Relaxed structures: CrMn2Ni

Films of CrMn2Ni with (110) faces were cut to different thicknesses. Each has the bulk's composition, and bare surfaces. The in-plane lattice was held at the bulk's, and all atoms relaxed.

The (110) surface of CrMn2Ni (Fm-3m), 4.0 Å film, spin-polarized, relaxed in PBEsol (doubtful):
8
Lattice="3.9918 0 0 0 5.6452 0 0 0 14.996" pbc="T T F"
Mn 0 1.399 6.368
Mn 0 4.246 6.368
Ni 1.996 0 6.638
Cr 1.996 2.823 6.647
Cr 0 0 8.349
Ni 0 2.823 8.358
Mn 1.996 1.424 8.628
Mn 1.996 4.222 8.628

The (110) surface of CrMn2Ni (Fm-3m), 4.0 Å film, spin-polarized, relaxed in r2SCAN (doubtful):
8
Lattice="4.1945 0 0 0 5.9319 0 0 0 14.996" pbc="T T F"
Mn 0 1.287 6.271
Cr 2.097 2.966 6.344
Mn 0 4.645 6.271
Ni 2.097 0 6.96
Ni 0 2.966 8.036
Cr 0 0 8.652
Mn 2.097 1.679 8.725
Mn 2.097 4.253 8.725

The (110) surface of CrMn2Ni (Fm-3m), 6.0 Å film, spin-polarized, relaxed in PBEsol (doubtful):
12
Lattice="3.9918 0 0 0 5.6452 0 0 0 16.992" pbc="T T F"
Mn 0 1.399 6.381
Mn 0 4.246 6.381
Ni 1.996 0 6.568
Cr 1.996 2.823 6.623
Cr 0 0 8.496
Mn 1.996 1.413 8.496
Ni 0 2.823 8.496
Mn 1.996 4.232 8.496
Ni 1.996 0 10.424
Cr 1.996 2.823 10.369
Mn 0 1.399 10.611
Mn 0 4.246 10.611

The (110) surface of CrMn2Ni (Fm-3m), 6.0 Å film, spin-polarized, relaxed in r2SCAN (doubtful):
12
Lattice="4.1945 0 0 0 5.9319 0 0 0 16.992" pbc="T T F"
Cr 2.097 2.966 6.137
Mn 0 1.358 6.311
Mn 0 4.574 6.311
Ni 2.097 0 6.686
Cr 0 0 8.496
Mn 2.097 1.615 8.496
Ni 0 2.966 8.496
Mn 2.097 4.317 8.496
Ni 2.097 0 10.306
Mn 0 1.358 10.681
Mn 0 4.574 10.681
Cr 2.097 2.966 10.855

The (110) surface of CrMn2Ni (Fm-3m), 8.0 Å film, spin-polarized, relaxed in PBEsol (doubtful):
16
Lattice="3.9918 0 0 0 5.6452 0 0 0 18.988" pbc="T T F"
Mn 0 1.399 6.323
Mn 0 4.246 6.323
Ni 1.996 0 6.587
Cr 1.996 2.823 6.625
Ni 0 2.823 8.439
Cr 0 0 8.454
Mn 1.996 1.414 8.514
Mn 1.996 4.231 8.514
Ni 1.996 0 10.549
Mn 0 1.409 10.474
Cr 1.996 2.823 10.534
Mn 0 4.236 10.474
Cr 0 0 12.363
Ni 0 2.823 12.401
Mn 1.996 1.423 12.665
Mn 1.996 4.222 12.665

The (110) surface of CrMn2Ni (Fm-3m), 8.0 Å film, spin-polarized, relaxed in r2SCAN (doubtful):
16
Lattice="4.1945 0 0 0 5.9319 0 0 0 18.988" pbc="T T F"
Mn 0 1.352 6.069
Mn 0 4.58 6.069
Cr 2.097 2.966 6.256
Ni 2.097 0 6.574
Cr 0 0 8.256
Ni 0 2.966 8.294
Mn 2.097 1.535 8.497
Mn 2.097 4.396 8.497
Mn 0 1.43 10.491
Mn 0 4.501 10.491
Ni 2.097 0 10.694
Cr 2.097 2.966 10.732
Ni 0 2.966 12.414
Cr 0 0 12.732
Mn 2.097 1.614 12.919
Mn 2.097 4.318 12.919
